Relaxed surfaces of Bi2In2Te5 (P-3m1)

Miller indices refer to the conventional cell with roughly a = 4.4 Å, c = 18.1 Å. A slab's termination, or an adsorbate's site, needn't be the most stable one. Unless it was free, the lattice is the bulk crystal's, which may come from another functional.

A (0001) slab (2 Bi, 2 In and 5 Te atoms), relaxed in RPBE:
9
Lattice="4.378 0 0 -2.189 3.7914 0 0 0 29.523" pbc="T T F"
Te 2.189 1.264 7.004
In 0 0 8.461
Te 0 2.528 10.781
Bi 2.189 1.264 12.64
Te 0 0 14.761
Bi 0 2.528 16.883
Te 2.189 1.264 18.742
In 0 0 21.062
Te 0 2.528 22.519

A (0001) slab with N added as an adsorbate (6 Bi, 6 In, 1 N and 15 Te atoms), relaxed in RPBE with the first 21 atoms held:
28
Lattice="0 7.5829 0 -6.5669 3.7914 0 0 0 29.523" pbc="T T F"
Te -2.189 1.264 5.754
Te -4.378 5.055 5.754
Te 0 5.055 5.754
In 0 0 7.211
In -2.189 3.791 7.211
In -4.378 7.583 7.211
Te -4.378 2.528 9.531
Te 0 2.528 9.531
Te -2.189 6.319 9.531
Bi -2.189 1.264 11.39
Bi -4.378 5.055 11.39
Bi 0 5.055 11.39
Te 0 0 13.511
Te -2.189 3.791 13.511
Te -4.378 7.583 13.511
Bi -4.378 2.528 15.633
Bi 0 2.528 15.633
Bi -2.189 6.319 15.633
Te -2.189 1.264 17.492
Te -4.378 5.055 17.492
Te 0 5.055 17.492
In 0 0 19.592
In -2.189 3.791 20.731
In -4.378 7.583 20.731
N 0 0 21.881
Te 0 2.103 22.552
Te -4.746 2.74 22.552
Te -1.821 6.532 22.552

A (0001) slab with N added as an adsorbate (6 Bi, 6 In, 1 N and 15 Te atoms), relaxed in RPBE with the first 21 atoms held:
28
Lattice="0 7.5829 0 -6.5669 3.7914 0 0 0 29.523" pbc="T T F"
Te -2.189 1.264 5.754
Te -4.378 5.055 5.754
Te 0 5.055 5.754
In 0 0 7.211
In -2.189 3.791 7.211
In -4.378 7.583 7.211
Te -4.378 2.528 9.531
Te 0 2.528 9.531
Te -2.189 6.319 9.531
Bi -2.189 1.264 11.39
Bi -4.378 5.055 11.39
Bi 0 5.055 11.39
Te 0 0 13.511
Te -2.189 3.791 13.511
Te -4.378 7.583 13.511
Bi -4.378 2.528 15.633
Bi 0 2.528 15.633
Bi -2.189 6.319 15.633
Te -2.189 1.264 17.492
Te -4.378 5.055 17.492
Te 0 5.055 17.492
In -2.19 3.373 19.906
In -6.196 4.026 19.911
In -4.751 7.817 19.9
Te -2.193 6.331 20.699
Te -4.38 2.544 21.636
Te -6.565 6.339 21.636
N -2.207 6.318 22.588

A (0001) slab with N added as an adsorbate (6 Bi, 6 In, 1 N and 15 Te atoms), relaxed in RPBE with the first 21 atoms held:
28
Lattice="0 7.5829 0 -6.5669 3.7914 0 0 0 29.523" pbc="T T F"
Te -2.189 1.264 5.754
Te -4.378 5.055 5.754
Te 0 5.055 5.754
In 0 0 7.211
In -2.189 3.791 7.211
In -4.378 7.583 7.211
Te -4.378 2.528 9.531
Te 0 2.528 9.531
Te -2.189 6.319 9.531
Bi -2.189 1.264 11.39
Bi -4.378 5.055 11.39
Bi 0 5.055 11.39
Te 0 0 13.511
Te -2.189 3.791 13.511
Te -4.378 7.583 13.511
Bi -4.378 2.528 15.633
Bi 0 2.528 15.633
Bi -2.189 6.319 15.633
Te -2.189 1.264 17.492
Te -4.378 5.055 17.492
Te 0 5.055 17.492
N -4.378 5.055 19.665
In -6.164 4.024 20.735
In -2.592 4.024 20.735
In -4.378 7.118 20.735
Te -0.261 2.679 22.079
Te -1.928 6.47 22.079
Te -4.378 9.809 22.079

A (0001) slab (6 Bi, 6 In and 15 Te atoms), relaxed in RPBE with the first 21 atoms held:
27
Lattice="0 7.5829 0 -6.5669 3.7914 0 0 0 29.523" pbc="T T F"
Te -2.189 1.264 5.754
Te -4.378 5.055 5.754
Te 0 5.055 5.754
In 0 0 7.211
In -2.189 3.791 7.211
In -4.378 7.583 7.211
Te -4.378 2.528 9.531
Te 0 2.528 9.531
Te -2.189 6.319 9.531
Bi -2.189 1.264 11.39
Bi -4.378 5.055 11.39
Bi 0 5.055 11.39
Te 0 0 13.511
Te -2.189 3.791 13.511
Te -4.378 7.583 13.511
Bi -4.378 2.528 15.633
Bi 0 2.528 15.633
Bi -2.189 6.319 15.633
Te -2.189 1.264 17.492
Te -4.378 5.055 17.492
Te 0 5.055 17.492
In -2.165 3.781 19.817
In -4.351 7.567 19.83
In -6.547 11.358 19.828
Te -4.352 2.515 21.278
Te -6.544 6.305 21.278
Te -2.165 6.302 21.287
